Relaxed structures: Cd4MnS4Se

In Cd4MnS4Se, the spins of the Mn atoms were started parallel, alternating in sign from one plane of Mn to the next, or absent. Indices refer to the conventional cell of the ordered crystal (I-4). The atoms, the lattice and the sizes of the moments relaxed in each state.

Cd4MnS4Se (I-4), spins ferromagnetic, relaxed in r2SCAN (VASP):
{"group": "I-4", "cell": {"a": 9.29, "c": 5.87}, "sites": [["Cd", "8g", 0.1043, 0.2924, 0.4895], ["Mn", "2a", 0, 0, 0], ["S", "8g", 0.0952, 0.8094, 0.2389], ["Se", "2d", 0, 0.5, 0.75]]}

Cd4MnS4Se (I-4), spins ferromagnetic, relaxed in PBEsol (GPAW):
{"group": "I-4", "cell": {"a": 9.168, "c": 5.792}, "sites": [["Cd", "8g", 0.1044, 0.2918, 0.489], ["Mn", "2a", 0, 0, 0], ["S", "8g", 0.0948, 0.8105, 0.2372], ["Se", "2d", 0, 0.5, 0.75]]}

Cd4MnS4Se (I-4), spins alternating (001) planes, relaxed in r2SCAN (VASP):
{"group": "I-4", "cell": {"a": 9.291, "c": 5.867}, "sites": [["Cd", "8g", 0.1043, 0.7076, 0.5105], ["Mn", "2a", 0, 0, 0], ["S", "8g", 0.0952, 0.1905, 0.7613], ["Se", "2c", 0, 0.5, 0.25]]}

Cd4MnS4Se (I-4), spins alternating (001) planes, relaxed in PBEsol (GPAW):
{"group": "I-4", "cell": {"a": 9.17, "c": 5.786}, "sites": [["Cd", "8g", 0.1043, 0.7082, 0.5111], ["Mn", "2a", 0, 0, 0], ["S", "8g", 0.0948, 0.1893, 0.7632], ["Se", "2c", 0, 0.5, 0.25]]}

Cd4MnS4Se (started in I-4), spins alternating (110) planes, relaxed in r2SCAN (VASP):
{"group": "C2", "cell": {"a": 13.137, "b": 5.869, "c": 9.289, "beta": 134.99}, "sites": [["Cd", "4c", 0.1042, 0.5104, 0.8119], ["Cd", "4c", 0.2076, 0.9895, 0.6033], ["Mn", "2a", 0, 0.0002, 0], ["S", "4c", 0.0952, 0.7613, 0.2857], ["S", "4c", 0.1906, 0.2387, 0.0953], ["Se", "2b", 0, 0.25, 0.5]]}

Cd4MnS4Se (started in I-4), spins alternating (110) planes, relaxed in PBEsol (GPAW):
{"group": "C2", "cell": {"a": 12.961, "b": 5.789, "c": 9.166, "beta": 134.95}, "sites": [["Cd", "4c", 0.1044, 0.5111, 0.8126], ["Cd", "4c", 0.2082, 0.9889, 0.6038], ["Mn", "2a", 0, 0.9996, 0], ["S", "4c", 0.0948, 0.7631, 0.2842], ["S", "4c", 0.1893, 0.237, 0.0946], ["Se", "2b", 0, 0.2501, 0.5]]}

Cd4MnS4Se (started in I-4), spins alternating (101) planes, relaxed in r2SCAN (VASP):
20
Lattice="7.1947 0.0001 -0.001 -1.1973 7.0942 0.0006 3.5909 3.046 9.9242" pbc="T T T"
Mn 0 -0.001 -0.001
S 5.997 4.777 0.712
Cd 1.153 3.839 1.082
S 1.143 1.351 1.657
Cd 2.353 7.649 1.912
S 2.339 5.263 2.832
Cd 4.79 4.558 2.947
Se 4.794 2.029 3.721
Cd 6.092 8.283 3.984
S 6.106 5.844 4.723
Mn 1.197 5.07 4.961
S 8.392 2.753 5.674
Cd 2.35 8.909 6.044
S 2.34 6.421 6.62
Cd 4.747 5.625 6.874
S 4.733 3.239 7.794
Cd 7.185 2.534 7.908
Se 5.991 7.099 8.684
Cd 8.486 6.259 8.945
S 8.5 3.82 9.685

Cd4MnS4Se (started in I-4), spins alternating (101) planes, relaxed in PBEsol (GPAW):
20
Lattice="7.1002 0.0017 -0.0014 -1.18 7.0001 0.0027 3.5438 3.0094 9.7917" pbc="T T T"
Mn 0.002 0.002 0
S 5.919 4.731 0.697
Cd 1.135 3.79 1.074
S 1.12 1.327 1.626
Cd 2.32 7.545 1.884
S 2.303 5.193 2.809
Cd 4.729 4.504 2.905
Se 4.731 2.003 3.671
Cd 6.018 8.173 3.934
S 6.041 5.762 4.662
Mn 1.184 5.007 4.898
S 8.281 2.736 5.591
Cd 2.317 8.794 5.971
S 2.302 6.332 6.524
Cd 4.682 5.549 6.779
S 4.665 3.198 7.704
Cd 7.091 2.509 7.8
Se 5.913 7.008 8.568
Cd 8.38 6.178 8.828
S 8.403 3.767 9.557

Cd4MnS4Se (I-4), no spin, relaxed in r2SCAN (VASP):
{"group": "I-4", "cell": {"a": 9.184, "c": 5.774}, "sites": [["Cd", "8g", 0.106, 0.2888, 0.4886], ["Mn", "2a", 0, 0, 0], ["S", "8g", 0.0867, 0.8231, 0.2182], ["Se", "2d", 0, 0.5, 0.75]]}

Cd4MnS4Se (I-4), no spin, relaxed in PBEsol (GPAW):
{"group": "I-4", "cell": {"a": 9.074, "c": 5.704}, "sites": [["Cd", "8g", 0.1066, 0.2889, 0.4873], ["Mn", "2a", 0, 0, 0], ["S", "8g", 0.086, 0.825, 0.2171], ["Se", "2d", 0, 0.5, 0.75]]}
